Relaxed structures from a DFT study of the N vacancy at the threading edge (a-type) dislocation in AlN (P63mc)

They can include metastable forms and reference structures, such as a clean host or a free molecule. Learned potentials proposed many of the starting structures, and made any amorphous part.

The defect in the dipole's cell (Al340N339, charge -3), relaxed in r2SCAN:
679
Lattice="26.4386 0 -0.0002 1.6211 26.9622 -0.0001 0 0 9.9566" pbc="T T T"
Al 24.287 21.596 0.005
N 8.993 9.052 1.827
N 23.679 13.597 1.849
N 22.217 16.29 1.836
N 25.116 16.39 1.834
N 19.334 16.47 1.85
N 21.008 19.079 1.82
N 19.984 21.927 1.836
N 22.177 0.12 1.899
N 18.901 0.159 1.897
N 25.5 0.256 1.901
N 2.386 0.435 1.898
N 15.569 0.369 1.894
N 5.697 0.607 1.899
N 12.253 0.577 1.897
N 8.975 0.676 1.9
N 20.563 2.799 1.896
N 23.795 2.813 1.898
N 0.637 2.933 1.9
N 17.32 2.885 1.898
N 3.955 3.108 1.901
N 14.013 3.076 1.899
N 7.313 3.312 1.904
N 10.659 3.302 1.903
N 19.01 5.506 1.895
N 22.182 5.467 1.893
N 25.367 5.511 1.896
N 2.158 5.641 1.902
N 15.807 5.627 1.901
N 5.458 5.859 1.911
N 12.521 5.851 1.91
N 8.994 6.246 1.937
N 20.663 8.183 1.884
N 23.723 8.177 1.884
N 17.625 8.278 1.887
N 26.776 8.265 1.885
N 3.342 8.449 1.884
N 14.638 8.456 1.885
N 6.22 8.739 1.862
N 11.765 8.739 1.863
N 22.199 10.884 1.871
N 25.183 10.932 1.871
N 19.223 10.959 1.876
N 1.696 11.1 1.876
N 16.283 11.132 1.881
N 4.6 11.353 1.875
N 13.383 11.365 1.877
N 7.496 11.605 1.864
N 10.49 11.607 1.864
N 20.734 13.631 1.86
N 17.815 13.811 1.872
N 26.609 13.753 1.862
N 3.074 14.003 1.873
N 14.908 14.031 1.878
N 6 14.216 1.873
N 11.984 14.227 1.876
N 8.993 14.292 1.874
N 1.556 16.658 1.857
N 16.432 16.706 1.873
N 4.493 16.858 1.873
N 13.488 16.881 1.878
N 7.484 16.963 1.878
N 10.497 16.971 1.88
N 26.298 19.284 1.852
N 18.062 19.365 1.863
N 2.883 19.491 1.871
N 15.067 19.535 1.878
N 5.924 19.616 1.881
N 12.038 19.638 1.883
N 8.983 19.666 1.884
N 24.345 21.83 1.856
N 16.814 22.138 1.877
N 27.524 22.051 1.872
N 4.25 22.215 1.885
N 7.403 22.312 1.888
N 10.544 22.331 1.889
N 13.679 22.271 1.886
N 22.122 24.352 1.897
N 25.575 24.536 1.899
N 18.715 24.627 1.885
N 2.465 24.733 1.892
N 15.418 24.838 1.889
N 5.737 24.893 1.893
N 8.968 24.978 1.894
N 12.183 24.961 1.893
Al 23.696 15.39 2.436
Al 19.461 18.255 2.443
Al 25.939 21.066 2.45
Al 22.178 1.92 2.475
Al 18.934 1.963 2.473
Al 25.455 2.037 2.479
Al 2.324 2.214 2.48
Al 15.635 2.158 2.475
Al 5.658 2.401 2.48
Al 12.304 2.374 2.477
Al 8.982 2.484 2.478
Al 20.589 4.594 2.478
Al 23.781 4.607 2.479
Al 0.567 4.718 2.482
Al 17.388 4.681 2.479
Al 3.842 4.888 2.486
Al 14.127 4.863 2.483
Al 7.204 5.096 2.506
Al 10.77 5.089 2.503
Al 19.115 7.304 2.482
Al 22.192 7.264 2.48
Al 25.276 7.307 2.482
Al 1.907 7.43 2.486
Al 16.065 7.422 2.486
Al 4.909 7.621 2.49
Al 13.073 7.615 2.489
Al 7.736 7.927 2.498
Al 10.247 7.922 2.497
Al 20.694 9.98 2.477
Al 23.705 9.974 2.475
Al 17.705 10.079 2.481
Al 26.705 10.065 2.478
Al 3.226 10.248 2.481
Al 14.757 10.258 2.482
Al 6.127 10.515 2.48
Al 11.856 10.515 2.481
Al 8.992 10.75 2.48
Al 22.204 12.678 2.465
Al 25.181 12.729 2.465
Al 19.236 12.756 2.472
Al 1.683 12.904 2.472
Al 16.304 12.936 2.477
Al 4.592 13.147 2.478
Al 13.391 13.158 2.48
Al 7.509 13.357 2.483
Al 10.474 13.36 2.484
Al 20.748 15.424 2.455
Al 17.831 15.614 2.47
Al 26.608 15.562 2.454
Al 3.065 15.807 2.472
Al 14.916 15.831 2.477
Al 6.004 15.995 2.48
Al 11.973 16.004 2.482
Al 8.988 16.064 2.483
Al 22.456 18.085 2.466
Al 24.894 18.217 2.476
Al 1.415 18.462 2.45
Al 16.522 18.507 2.468
Al 4.421 18.647 2.473
Al 7.458 18.746 2.479
Al 13.53 18.669 2.477
Al 10.502 18.753 2.48
Al 21.255 20.75 2.528
Al 18.324 21.146 2.459
Al 2.687 21.271 2.467
Al 15.215 21.322 2.469
Al 5.838 21.4 2.474
Al 12.096 21.424 2.475
Al 8.973 21.452 2.476
Al 23.951 23.495 2.468
Al 20.35 23.681 2.45
Al 27.277 23.805 2.465
Al 17.019 23.914 2.462
Al 4.125 23.991 2.47
Al 7.363 24.098 2.474
Al 10.568 24.12 2.474
Al 13.774 24.058 2.47
Al 22.166 26.179 2.466
Al 25.488 26.3 2.476
Al 18.818 26.41 2.465
Al 2.375 26.503 2.475
Al 15.495 26.626 2.47
Al 5.687 26.677 2.475
Al 8.964 26.773 2.475
Al 12.216 26.756 2.473
N 7.707 7.836 4.35
N 10.278 7.834 4.349
N 8.993 10.719 4.337
N 23.697 15.332 4.314
N 20.716 15.375 4.332
N 26.644 15.506 4.336
N 19.346 18.205 4.313
N 1.514 18.43 4.334
N 21.157 20.757 4.299
N 26.123 21.072 4.329
N 18.927 1.995 4.386
N 22.18 1.954 4.387
N 25.459 2.072 4.388
N 15.626 2.192 4.386
N 2.332 2.252 4.389
N 5.668 2.433 4.394
N 12.296 2.405 4.392
N 8.983 2.51 4.393
N 20.589 4.61 4.383
N 23.782 4.626 4.384
N 0.567 4.739 4.386
N 17.387 4.699 4.385
N 3.842 4.913 4.391
N 14.128 4.885 4.39
N 7.226 5.132 4.399
N 10.754 5.123 4.397
N 19.118 7.299 4.375
N 22.191 7.262 4.374
N 25.274 7.305 4.374
N 1.896 7.422 4.373
N 16.076 7.411 4.374
N 4.881 7.596 4.368
N 13.102 7.589 4.369
N 20.688 9.961 4.366
N 23.706 9.956 4.364
N 26.714 10.043 4.366
N 17.696 10.057 4.369
N 3.236 10.223 4.368
N 14.748 10.234 4.371
N 6.135 10.483 4.36
N 11.852 10.485 4.362
N 22.198 12.645 4.351
N 19.216 12.723 4.358
N 25.194 12.693 4.351
N 1.708 12.867 4.36
N 16.281 12.904 4.367
N 4.614 13.117 4.364
N 13.373 13.131 4.368
N 7.521 13.333 4.358
N 10.466 13.336 4.359
N 17.796 15.572 4.358
N 3.095 15.772 4.361
N 14.892 15.803 4.367
N 6.024 15.973 4.364
N 8.992 16.048 4.366
N 11.96 15.985 4.367
N 22.259 18.013 4.374
N 25.092 18.126 4.391
N 16.473 18.484 4.36
N 4.465 18.631 4.364
N 7.474 18.738 4.37
N 10.5 18.745 4.372
N 13.509 18.655 4.369
N 18.256 21.153 4.362
N 2.746 21.279 4.371
N 15.189 21.324 4.373
N 5.861 21.407 4.376
N 12.09 21.427 4.377
N 8.98 21.457 4.378
N 23.897 23.58 4.383
N 20.322 23.721 4.37
N 17.004 23.944 4.378
N 27.3 23.866 4.382
N 4.143 24.025 4.382
N 7.373 24.118 4.383
N 10.571 24.136 4.382
N 13.768 24.077 4.381
N 22.156 26.23 4.389
N 25.487 26.344 4.389
N 18.804 26.455 4.38
N 2.389 26.552 4.386
N 5.7 26.712 4.388
N 15.484 26.66 4.384
N 8.97 26.798 4.387
N 12.213 26.781 4.386
Al 5.439 5.866 4.946
Al 12.537 5.856 4.944
Al 8.989 6.3 4.866
Al 8.992 8.995 4.949
Al 22.232 16.281 4.924
Al 25.109 16.384 4.925
Al 19.334 16.453 4.948
Al 1.545 16.656 4.948
Al 20.89 19.068 4.901
Al 26.382 19.307 4.925
Al 18.039 19.351 4.945
Al 19.961 21.922 4.926
Al 22.176 24.347 4.948
Al 22.186 0.122 4.958
Al 18.913 0.168 4.955
Al 25.486 0.259 4.965
Al 15.577 0.388 4.959
Al 2.376 0.455 4.966
Al 5.692 0.625 4.965
Al 12.256 0.594 4.961
Al 8.974 0.691 4.963
Al 20.568 2.805 4.962
Al 23.796 2.822 4.963
Al 0.629 2.947 4.965
Al 17.326 2.898 4.961
Al 3.947 3.129 4.965
Al 14.019 3.095 4.961
Al 7.31 3.334 4.958
Al 10.66 3.324 4.956
Al 19.018 5.51 4.963
Al 22.185 5.472 4.964
Al 25.362 5.519 4.964
Al 15.822 5.633 4.96
Al 2.143 5.651 4.962
Al 20.667 8.18 4.966
Al 23.722 8.177 4.965
Al 17.632 8.27 4.967
Al 26.771 8.263 4.967
Al 3.332 8.438 4.969
Al 14.647 8.44 4.969
Al 6.221 8.707 4.962
Al 11.762 8.704 4.962
Al 19.222 10.949 4.965
Al 22.201 10.881 4.962
Al 25.187 10.928 4.962
Al 1.701 11.091 4.965
Al 16.278 11.114 4.968
Al 4.607 11.337 4.967
Al 13.374 11.344 4.969
Al 7.504 11.58 4.968
Al 10.479 11.581 4.968
Al 20.734 13.625 4.954
Al 23.685 13.599 4.95
Al 26.616 13.749 4.954
Al 17.809 13.792 4.961
Al 3.08 13.991 4.961
Al 14.898 14.012 4.966
Al 6.007 14.202 4.968
Al 11.972 14.209 4.97
Al 8.99 14.28 4.969
Al 16.428 16.689 4.96
Al 4.49 16.849 4.964
Al 13.482 16.867 4.969
Al 7.481 16.956 4.969
Al 10.491 16.962 4.971
Al 2.895 19.488 4.957
Al 15.06 19.527 4.964
Al 5.923 19.614 4.968
Al 12.034 19.633 4.969
Al 8.98 19.664 4.97
Al 24.31 21.624 5.002
Al 16.808 22.144 4.958
Al 27.522 22.065 4.963
Al 4.243 22.224 4.966
Al 7.398 22.319 4.968
Al 10.543 22.336 4.968
Al 13.679 22.276 4.965
Al 25.528 24.495 4.973
Al 18.736 24.647 4.952
Al 2.443 24.75 4.966
Al 5.726 24.908 4.966
Al 15.427 24.855 4.96
Al 8.965 24.991 4.966
Al 12.185 24.973 4.964
Al 23.618 19.178 5.065
N 6.22 8.739 6.84
N 11.765 8.738 6.841
N 8.993 9.052 6.806
N 22.198 10.878 6.849
N 25.184 10.927 6.849
N 7.496 11.604 6.842
N 10.49 11.607 6.843
N 20.724 13.61 6.835
N 23.68 13.585 6.829
N 26.613 13.744 6.839
N 17.81 13.802 6.85
N 22.201 16.206 6.785
N 25.114 16.335 6.792
N 19.317 16.454 6.836
N 1.556 16.659 6.842
N 20.827 19.035 6.757
N 26.431 19.307 6.801
N 18 19.366 6.841
N 2.928 19.494 6.847
N 19.953 21.929 6.82
N 24.473 21.917 6.828
N 22.177 0.125 6.877
N 18.901 0.16 6.875
N 25.506 0.268 6.878
N 2.388 0.438 6.876
N 15.569 0.369 6.873
N 5.698 0.608 6.878
N 12.253 0.577 6.876
N 8.975 0.677 6.879
N 20.562 2.8 6.874
N 23.795 2.815 6.877
N 0.639 2.937 6.878
N 17.32 2.886 6.876
N 3.956 3.109 6.879
N 14.013 3.076 6.878
N 7.313 3.313 6.882
N 10.659 3.303 6.881
N 19.009 5.506 6.873
N 22.182 5.467 6.872
N 25.367 5.511 6.874
N 2.159 5.642 6.88
N 15.807 5.627 6.879
N 5.458 5.859 6.889
N 12.521 5.851 6.888
N 8.994 6.246 6.916
N 20.663 8.18 6.863
N 23.723 8.175 6.862
N 17.624 8.275 6.865
N 26.777 8.263 6.863
N 3.343 8.448 6.862
N 14.637 8.454 6.863
N 19.22 10.951 6.854
N 1.697 11.097 6.854
N 16.281 11.128 6.859
N 4.6 11.353 6.853
N 13.382 11.364 6.856
N 3.075 14 6.85
N 14.905 14.029 6.857
N 6.001 14.215 6.852
N 11.983 14.226 6.854
N 8.993 14.291 6.853
N 16.421 16.704 6.852
N 4.497 16.857 6.851
N 13.483 16.881 6.857
N 7.486 16.963 6.857
N 10.495 16.971 6.858
N 15.042 19.539 6.854
N 5.939 19.618 6.858
N 12.03 19.639 6.861
N 8.985 19.667 6.862
N 16.802 22.142 6.856
N 27.56 22.064 6.853
N 4.264 22.221 6.862
N 7.407 22.314 6.866
N 10.544 22.333 6.867
N 13.674 22.274 6.864
N 22.126 24.353 6.876
N 18.714 24.628 6.865
N 25.592 24.573 6.88
N 2.471 24.74 6.871
N 15.416 24.84 6.868
N 5.739 24.896 6.871
N 8.969 24.98 6.873
N 12.182 24.962 6.872
N 23.583 18.993 7.013
Al 25.122 18.119 7.348
Al 22.202 12.668 7.444
Al 25.183 12.721 7.445
Al 20.722 15.386 7.442
Al 23.692 15.366 7.433
Al 26.618 15.54 7.442
Al 17.813 15.6 7.448
Al 3.07 15.803 7.448
Al 22.185 17.947 7.365
Al 16.481 18.505 7.449
Al 21.195 20.686 7.437
Al 18.301 21.143 7.438
Al 25.99 21.071 7.427
Al 2.709 21.274 7.444
Al 15.206 21.323 7.448
Al 20.354 23.676 7.431
Al 27.281 23.813 7.441
Al 17.017 23.916 7.44
Al 4.128 23.995 7.448
Al 13.773 24.059 7.448
Al 22.166 26.18 7.442
Al 18.818 26.41 7.445
Al 15.494 26.627 7.448
Al 22.177 1.923 7.453
Al 18.934 1.964 7.451
Al 25.458 2.044 7.458
Al 2.325 2.217 7.459
Al 15.635 2.158 7.454
Al 5.659 2.402 7.458
Al 12.304 2.375 7.455
Al 8.982 2.485 7.457
Al 20.589 4.595 7.457
Al 23.78 4.608 7.458
Al 0.568 4.72 7.461
Al 17.388 4.681 7.457
Al 3.842 4.888 7.464
Al 14.127 4.863 7.461
Al 7.204 5.096 7.484
Al 10.77 5.089 7.482
Al 19.115 7.303 7.46
Al 22.192 7.263 7.458
Al 25.276 7.307 7.46
Al 1.907 7.43 7.465
Al 16.064 7.421 7.464
Al 4.91 7.62 7.469
Al 13.072 7.614 7.468
Al 7.736 7.926 7.477
Al 10.246 7.922 7.475
Al 20.693 9.976 7.455
Al 23.705 9.971 7.454
Al 17.702 10.075 7.459
Al 26.707 10.062 7.457
Al 3.227 10.247 7.46
Al 14.755 10.257 7.461
Al 6.128 10.514 7.459
Al 11.856 10.515 7.459
Al 8.992 10.749 7.458
Al 19.228 12.743 7.452
Al 1.686 12.898 7.452
Al 16.299 12.93 7.456
Al 4.593 13.145 7.456
Al 13.389 13.156 7.459
Al 7.509 13.356 7.462
Al 10.473 13.359 7.463
Al 14.908 15.827 7.456
Al 6.007 15.993 7.459
Al 11.969 16.003 7.461
Al 8.988 16.063 7.462
Al 19.356 18.239 7.454
Al 1.485 18.47 7.451
Al 4.448 18.646 7.454
Al 7.465 18.746 7.458
Al 13.516 18.669 7.456
Al 10.5 18.753 7.459
Al 5.846 21.401 7.452
Al 12.094 21.425 7.453
Al 8.974 21.452 7.455
Al 23.983 23.52 7.458
Al 7.364 24.099 7.452
Al 10.568 24.121 7.452
Al 25.495 26.321 7.458
Al 2.377 26.508 7.454
Al 5.688 26.679 7.453
Al 8.965 26.774 7.453
Al 12.216 26.757 7.452
Al 23.607 19.289 9.08
N 22.233 17.985 9.23
N 25.109 18.112 9.219
N 21.191 20.741 9.216
N 4.881 7.596 9.347
N 13.102 7.589 9.347
N 7.707 7.836 9.328
N 10.278 7.834 9.328
N 20.689 9.962 9.344
N 23.706 9.956 9.342
N 26.713 10.044 9.344
N 17.696 10.058 9.348
N 3.235 10.224 9.347
N 14.749 10.234 9.35
N 6.135 10.483 9.339
N 11.852 10.485 9.34
N 8.993 10.719 9.315
N 22.199 12.646 9.329
N 19.218 12.725 9.339
N 25.193 12.695 9.329
N 1.704 12.871 9.34
N 16.282 12.905 9.346
N 4.613 13.117 9.343
N 13.374 13.131 9.347
N 7.521 13.333 9.336
N 10.466 13.336 9.338
N 23.696 15.343 9.309
N 20.726 15.379 9.321
N 26.632 15.514 9.324
N 17.798 15.573 9.335
N 3.095 15.771 9.336
N 14.894 15.803 9.346
N 6.023 15.973 9.343
N 8.992 16.048 9.345
N 11.961 15.985 9.346
N 19.371 18.218 9.335
N 1.5 18.434 9.342
N 16.48 18.485 9.343
N 4.461 18.631 9.346
N 13.512 18.656 9.35
N 26.115 21.054 9.326
N 18.272 21.153 9.341
N 2.747 21.279 9.349
N 20.331 23.715 9.349
N 18.927 1.995 9.365
N 22.18 1.955 9.366
N 25.46 2.072 9.367
N 15.627 2.191 9.365
N 2.332 2.252 9.368
N 5.668 2.433 9.372
N 12.297 2.405 9.37
N 8.983 2.51 9.372
N 20.588 4.611 9.362
N 23.782 4.626 9.362
N 0.567 4.739 9.364
N 17.387 4.699 9.363
N 3.842 4.913 9.37
N 14.128 4.885 9.368
N 7.226 5.132 9.377
N 10.754 5.122 9.376
N 19.118 7.299 9.353
N 22.191 7.262 9.352
N 25.274 7.305 9.352
N 1.896 7.422 9.352
N 16.077 7.411 9.353
N 7.473 18.738 9.35
N 10.501 18.745 9.351
N 15.194 21.323 9.352
N 5.861 21.407 9.355
N 12.092 21.427 9.356
N 8.98 21.456 9.357
N 23.898 23.577 9.375
N 17.006 23.942 9.356
N 27.298 23.86 9.359
N 4.143 24.024 9.361
N 7.373 24.118 9.361
N 10.571 24.136 9.361
N 13.769 24.076 9.359
N 22.157 26.23 9.366
N 25.488 26.346 9.373
N 18.806 26.452 9.359
N 2.388 26.551 9.366
N 5.699 26.712 9.366
N 15.485 26.658 9.363
N 8.97 26.798 9.366
N 12.213 26.78 9.365
Al 8.989 6.3 9.844
Al 22.185 0.123 9.937
Al 18.913 0.167 9.933
Al 25.486 0.259 9.945
Al 15.579 0.386 9.937
Al 2.376 0.454 9.945
Al 5.692 0.624 9.943
Al 12.257 0.594 9.94
Al 8.974 0.69 9.941
Al 20.568 2.805 9.941
Al 23.796 2.823 9.942
Al 0.63 2.948 9.944
Al 17.326 2.898 9.939
Al 3.947 3.128 9.943
Al 14.019 3.095 9.939
Al 7.31 3.334 9.936
Al 10.66 3.324 9.935
Al 19.018 5.51 9.942
Al 22.185 5.472 9.942
Al 25.362 5.52 9.942
Al 15.822 5.633 9.938
Al 2.143 5.651 9.94
Al 5.439 5.866 9.924
Al 12.537 5.855 9.923
Al 20.667 8.181 9.944
Al 23.722 8.178 9.943
Al 17.632 8.271 9.946
Al 26.771 8.264 9.945
Al 3.332 8.439 9.948
Al 14.647 8.44 9.948
Al 6.221 8.707 9.941
Al 11.762 8.704 9.941
Al 8.992 8.995 9.928
Al 22.201 10.883 9.941
Al 25.186 10.931 9.941
Al 19.223 10.951 9.944
Al 1.699 11.093 9.944
Al 16.279 11.115 9.947
Al 4.606 11.337 9.945
Al 13.374 11.344 9.947
Al 7.504 11.58 9.946
Al 10.479 11.581 9.947
Al 20.737 13.628 9.938
Al 23.685 13.604 9.93
Al 17.81 13.794 9.942
Al 26.612 13.756 9.936
Al 3.079 13.991 9.94
Al 14.899 14.012 9.946
Al 6.006 14.202 9.947
Al 11.972 14.209 9.949
Al 8.99 14.28 9.948
Al 22.24 16.309 9.928
Al 25.097 16.424 9.919
Al 19.338 16.452 9.929
Al 1.546 16.652 9.929
Al 16.431 16.689 9.94
Al 4.488 16.848 9.944
Al 13.483 16.867 9.948
Al 7.481 16.956 9.949
Al 10.492 16.962 9.95
Al 20.963 19.076 9.909
Al 26.322 19.283 9.927
Al 18.052 19.356 9.931
Al 2.886 19.491 9.943
Al 15.065 19.526 9.945
Al 5.921 19.614 9.948
Al 12.036 19.633 9.949
Al 8.98 19.664 9.95
Al 19.999 21.904 9.887
Al 16.818 22.142 9.936
Al 27.519 22.056 9.938
Al 4.241 22.224 9.945
Al 7.397 22.318 9.947
Al 10.544 22.336 9.946
Al 13.682 22.275 9.944
Al 22.176 24.349 9.924
Al 25.529 24.493 9.946
Al 18.74 24.64 9.928
Al 2.441 24.746 9.942
Al 5.725 24.908 9.944
Al 15.429 24.853 9.938
Al 8.965 24.99 9.944
Al 12.186 24.973 9.942
